Relaxed crystal structures

ScAlN2 (Pmc21), relaxed in r2SCAN:
{"group": "Pmc2_1", "cell": {"a": 3.323, "b": 5.904, "c": 4.952}, "sites": [["Sc", "2a", 0, 0.1755, 0], ["Al", "2b", 0.5, 0.3403, 0.4814], ["N", "2a", 0, 0.1831, 0.5643], ["N", "2b", 0.5, 0.3594, 0.1015]]}

MgGeN2 (Pna21), relaxed in PBEsol:
{"group": "Pna2_1", "cell": {"a": 5.502, "b": 6.625, "c": 5.177}, "sites": [["Mg", "4a", 0.0845, 0.1233, 0], ["Ge", "4a", 0.0735, 0.6259, 0.0075], ["N", "4a", 0.0597, 0.6068, 0.3675], ["N", "4a", 0.1002, 0.1437, 0.4057]]}

CdGeN2 (Pmc21), relaxed in r2SCAN:
{"group": "Pmc2_1", "cell": {"a": 3.159, "b": 6.097, "c": 5.44}, "sites": [["Cd", "2a", 0, 0.1617, 0], ["Ge", "2b", 0.5, 0.3525, 0.4975], ["N", "2a", 0, 0.1976, 0.5835], ["N", "2b", 0.5, 0.3817, 0.1586]]}
